Relaxed structures from a DFT study of the aqueous equilibrium [Cd(OH)(H2O)5]⁺ ⇌ [Cd(OH)2(H2O)4] + H⁺

They can include metastable forms and fragments. Learned potentials proposed many of the starting structures.

A dissolved species (1 Cd, 9 H and 5 O atoms, charge +1, singlet), relaxed in B3LYP-D4 in a continuum of water:
15
pbc="F F F"
Cd -0.226 -0.493 0.236
O -1.054 -2.25 1.068
O -1.165 0.87 -1.393
O 1.709 0.639 0.823
O 1.135 -1.364 -1.518
O -1.337 0.992 1.738
H -0.625 -3.013 0.652
H 1.538 1.548 1.119
H 0.734 -2.153 -1.918
H -1.417 0.599 2.623
H -0.542 1.103 -2.101
H -1.48 1.718 -1.039
H 1.244 -0.738 -2.252
H 2.334 0.722 0.084
H -0.848 1.82 1.877

A dissolved species (1 Cd, 7 H and 4 O atoms, charge +1, singlet), relaxed in B3LYP-D4 in a continuum of water:
12
pbc="F F F"
Cd -0.423 0.073 0.511
O 0.424 -1.68 -0.696
O -1.82 0.023 2.055
O -0.742 1.422 -1.314
O 1.663 0.989 0.837
H -1.876 -0.89 2.375
H -0.077 -2.504 -0.577
H -0.188 1.165 -2.071
H 1.915 1.032 1.775
H 0.412 -1.51 -1.654
H 2.366 0.474 0.407
H -1.655 1.406 -1.648

A dissolved species (1 Cd, 9 H and 5 O atoms, charge +1, singlet), relaxed in B3LYP-D4 in a continuum of water:
15
pbc="F F F"
Cd -0.142 -0.471 0.315
O -1.003 -2.147 1.27
O -1.015 0.842 -1.395
O 1.843 0.647 0.736
O 1.128 -1.462 -1.451
O -1.005 1.125 1.866
H -0.849 -2.921 0.709
H 2.405 0.718 -0.054
H 1.065 -2.431 -1.428
H -1.896 0.89 2.175
H -0.32 1.313 -1.884
H -1.604 1.538 -1.06
H 0.782 -1.213 -2.324
H 1.709 1.559 1.04
H -1.098 2.013 1.485

A dissolved species (1 Cd, 9 H and 5 O atoms, charge +1, singlet), relaxed in B3LYP-D4 in a continuum of water:
15
pbc="F F F"
Cd 0.372 0.177 0.314
O 1.425 1.236 1.808
O 1.052 -0.867 -1.634
O -0.269 1.916 -1.207
O -1.864 -0.458 0.287
O 0.798 -1.981 1.252
H 1.398 2.177 1.579
H 0.54 -0.584 -2.409
H 0.954 -1.832 -1.597
H 0.236 2.73 -1.046
H -1.196 2.166 -1.061
H -2.228 -0.458 -0.614
H -2.428 0.157 0.785
H 1.237 -1.915 2.116
H -0.026 -2.464 1.427

A dissolved species (1 Cd, 11 H and 6 O atoms, charge +1, singlet), relaxed in B3LYP-D4 in a continuum of water:
18
pbc="F F F"
Cd 0.039 0.407 0.151
O 0.958 -0.354 2.235
O 2.276 1.047 -0.458
O -0.529 2.383 0.766
O -1.98 -0.83 0.625
O 0.774 -1.728 -0.547
O -0.608 0.593 -2.167
H 0.813 -1.303 2.378
H 0.53 0.081 2.991
H 2.928 0.381 -0.188
H 2.375 1.113 -1.421
H -1.476 2.368 0.969
H -2.318 -0.607 1.508
H -2.694 -0.578 0.017
H 1.183 -1.702 -1.428
H 0.028 -2.343 -0.635
H -1.273 1.289 -2.293
H -1.026 -0.216 -2.503

A dissolved species (1 Cd, 9 H and 5 O atoms, charge +1, singlet), relaxed in B3LYP-D4 in a continuum of water:
15
pbc="F F F"
Cd -0.065 -0.222 0.361
O -0.669 -1.457 1.967
O 2.277 -0.53 0.675
O -2.096 0.64 -0.56
O 0.357 -0.734 -1.861
O 0.557 2.013 0.368
H -1.636 -1.519 1.946
H 2.799 -0.239 -0.091
H 2.514 -1.464 0.798
H -2.693 -0.075 -0.836
H -2.598 1.137 0.106
H -0.45 -0.93 -2.364
H 0.922 -1.518 -1.969
H 0.982 2.285 1.198
H -0.2 2.612 0.261

A dissolved species (1 Cd, 11 H and 6 O atoms, charge +1, singlet), relaxed in B3LYP-D4 in a continuum of water:
18
pbc="F F F"
Cd 0.356 0.037 0.373
O -1.549 0.417 -0.978
O 0.055 -2.254 -0.322
O 2.088 -0.194 1.62
O 1.541 0.541 -1.669
O -1.334 -0.274 2.051
O 0.172 2.398 0.787
H -1.489 1.264 -1.45
H -1.638 -0.253 -1.675
H 0.357 -2.386 -1.236
H -0.878 -2.525 -0.328
H 2.356 -1.123 1.587
H 2.425 0.139 -1.672
H 1.098 0.176 -2.452
H -2.166 -0.603 1.673
H -1.073 -0.943 2.704
H -0.741 2.664 0.982
H 0.421 2.919 0.006

A dissolved species with 12 outer waters (1 Cd, 35 H and 18 O atoms, charge +1, singlet), relaxed in B3LYP-D4 in a continuum of water:
54
pbc="F F F"
Cd 0.041 0.14 0.21
O 0.503 -0.721 2.387
O 2.359 0.41 -0.198
O -0.179 2.238 0.886
O -2.211 -0.57 0.727
O 0.451 -1.985 -0.749
O -1.021 0.826 -1.827
H 1.109 -1.483 2.566
H -0.349 -0.917 2.837
H 2.755 -0.472 -0.025
H 2.481 0.554 -1.167
H -1.118 2.465 0.818
H -2.301 -0.637 1.709
H -2.776 0.181 0.423
H 0.725 -1.877 -1.697
H -0.414 -2.457 -0.785
H -0.478 1.481 -2.328
H -1.236 0.081 -2.445
O 1.201 3.827 -0.624
H 0.894 4.733 -0.471
H 0.639 3.237 -0.009
O 2.964 -2.303 0.262
H 2.061 -2.42 -0.118
H 3.559 -2.831 -0.291
O -1.602 -1.35 -3.365
H -0.653 -1.559 -3.503
H -1.874 -1.918 -2.612
O 2.313 -2.709 2.868
H 2.664 -2.701 1.945
H 1.922 -3.589 2.983
O 2.484 0.735 -2.929
H 3.315 0.966 -3.371
H 1.87 1.502 -3.067
O 0.587 1.956 3.375
H 0.281 2.163 2.434
H 0.793 1.004 3.298
O -2.175 -2.695 -0.95
H -2.686 -3.477 -0.694
H -2.363 -1.995 -0.276
O 0.637 2.68 -2.947
H 0.401 3.298 -3.655
H 0.842 3.228 -2.133
O -1.844 1.672 4.539
H -1.756 1.718 5.503
H -0.93 1.844 4.181
O -3.293 1.607 -0.51
H -4.087 1.484 -1.051
H -2.532 1.441 -1.117
O 1.186 -1.616 -3.335
H 1.71 -0.776 -3.295
H 1.763 -2.278 -3.744
O -2.056 -0.784 3.429
H -2.063 0.077 3.927
H -2.518 -1.431 3.982

A dissolved species with 12 outer waters (1 Cd, 35 H and 18 O atoms, charge +1, singlet), relaxed in B3LYP-D4 in a continuum of water:
54
pbc="F F F"
Cd 0.176 0.441 0.514
O 1.336 0.289 2.563
O 2.216 1.291 -0.192
O -0.817 2.392 0.954
O -1.772 -0.679 1.441
O 0.595 -1.835 -0.075
O -0.8 0.359 -1.706
H 1.792 -0.587 2.527
H 0.714 0.255 3.326
H 2.909 0.59 -0.177
H 2.228 1.681 -1.107
H -0.142 3.04 1.204
H -1.44 -1.335 2.104
H -2.2 0.03 1.973
H 1.232 -1.915 -0.829
H -0.271 -2.133 -0.427
H -1.336 1.189 -1.747
H -1.419 -0.406 -1.628
O -2.305 1.58 2.897
H -1.746 2.02 2.165
H -3.071 2.148 3.061
O -0.604 0.242 4.525
H -0.483 0.609 5.413
H -1.282 0.806 4.072
O -2.061 -1.931 -0.965
H -2.266 -1.564 -0.078
H -2.809 -2.517 -1.224
O 2.223 2.345 -2.686
H 1.881 1.552 -3.156
H 1.49 3.004 -2.741
O 3.939 -0.864 -0.109
H 4.886 -0.777 -0.293
H 3.544 -1.301 -0.902
O 2.413 -1.917 -2.108
H 2.001 -1.288 -2.755
H 2.558 -2.748 -2.585
O -0.794 -2.293 3.433
H -0.683 -1.487 3.987
H 0.111 -2.565 3.211
O -1.792 2.845 -1.384
H -1.457 2.75 -0.422
H -2.712 3.144 -1.337
O 0.115 4.134 -2.84
H -0.618 3.738 -2.303
H 0.307 4.984 -2.417
O 2.499 -2.127 1.964
H 3.169 -1.749 1.354
H 1.737 -2.279 1.367
O -4.107 -3.602 -1.784
H -4.931 -3.124 -1.97
H -4.356 -4.261 -1.116
O 1.116 -0.043 -3.567
H 0.331 0.088 -2.973
H 0.761 -0.22 -4.451

A dissolved species with 12 outer waters (1 Cd, 37 H and 19 O atoms, charge +1, singlet), relaxed in B3LYP-D4 in a continuum of water:
57
pbc="F F F"
Cd -0.912 -0.076 0.184
O -0.648 0.217 2.463
O 0.714 1.627 -0.204
O -1.934 -0.456 -1.738
O 1.027 -1.439 -0.13
O -1.915 -2.187 0.824
O 1.228 -0.936 -2.889
O -2.653 1.665 0.383
H 0.288 0.141 2.776
H -0.944 1.125 2.696
H 0.698 1.736 -1.188
H 0.454 2.507 0.165
H -1.538 0.058 -2.456
H 1.809 -0.958 0.231
H 0.909 -2.248 0.425
H -2.064 -2.619 -0.047
H -1.171 -2.699 1.217
H 0.715 -1.646 -3.342
H 1.177 -1.176 -1.939
H -3.441 1.186 0.031
H -2.38 2.271 -0.353
O -1.675 3.322 -1.589
H -1.068 2.747 -2.094
H -1.104 3.762 -0.927
O 1.943 -0.102 3.263
H 2.421 0.096 2.414
H 2.283 0.523 3.921
O -4.388 0.04 -0.969
H -3.491 -0.153 -1.39
H -4.911 0.479 -1.656
O -0.172 4.032 0.729
H -0.691 3.76 1.522
H 0.45 4.712 1.027
O 1.618 -2.737 3.901
H 2.479 -3.159 4.045
H 1.821 -1.787 3.715
O -0.255 -3.024 -3.979
H -0.905 -3.14 -3.241
H 0.267 -3.841 -3.989
O 0.361 1.633 -2.9
H 0.942 2.142 -3.485
H 0.65 0.684 -2.991
O 2.875 0.334 0.801
H 3.768 0.539 0.439
H 2.234 0.972 0.405
O 0.412 -3.463 1.595
H 0.866 -3.275 2.46
H 0.54 -4.406 1.418
O -1.71 2.774 2.625
H -2.29 2.433 1.899
H -2.298 3.136 3.304
O 5.414 0.819 -0.148
H 5.536 0.518 -1.063
H 5.654 1.759 -0.169
O -2.045 -2.997 -1.89
H -2.93 -3.253 -2.188
H -2.023 -1.971 -1.924

A dissolved species with 12 outer waters (1 Cd, 37 H and 19 O atoms, charge +1, singlet), relaxed in B3LYP-D4 in a continuum of water:
57
pbc="F F F"
Cd -0.317 -0.177 0.094
O -1.427 0.721 1.922
O 1.022 1.66 -0.501
O -2.051 0.001 -1.276
O 1.523 -0.795 1.471
O -0.986 -2.338 0.92
O 0.852 -1.125 -1.835
O -2.879 2.529 -1.029
H -0.892 0.545 2.733
H -1.598 1.692 1.864
H 1.038 1.673 -1.485
H 0.71 2.564 -0.22
H -1.678 0.095 -2.166
H 2.311 -0.226 1.326
H 1.753 -1.725 1.246
H -1.626 -2.65 0.239
H -0.174 -2.897 0.857
H 0.377 -1.917 -2.198
H 1.755 -1.422 -1.641
H -2.615 1.562 -1.09
H -2.208 2.988 -1.583
O 0.722 1.288 -3.202
H 0.764 0.348 -2.908
H 1.467 1.406 -3.81
O 0.187 -0.321 3.893
H 0.784 -0.532 3.142
H -0.418 -1.097 3.934
O 0.342 4.131 0.281
H -0.484 3.973 0.795
H 1.078 4.166 0.938
O -0.548 -3.278 -2.702
H -1.411 -3.102 -2.238
H -0.752 -3.331 -3.648
O -2.033 3.313 1.373
H -2.703 3.813 1.863
H -2.447 3.063 0.495
O 1.499 -3.474 0.849
H 1.725 -4.141 1.515
H 1.608 -3.918 -0.033
O 2.474 3.861 2.042
H 2.856 3.008 1.734
H 3.197 4.503 1.967
O -0.728 3.729 -2.432
H -0.268 2.926 -2.745
H -0.249 3.985 -1.621
O 1.623 -4.571 -1.622
H 1.524 -5.535 -1.631
H 0.802 -4.22 -2.04
O -2.653 -2.519 -1.224
H -2.534 -1.505 -1.276
H -3.596 -2.71 -1.328
O 3.221 1.338 0.997
H 2.531 1.482 0.3
H 4.067 1.286 0.528
O -1.643 -2.4 3.599
H -1.472 -2.449 2.628
H -1.421 -3.279 3.94
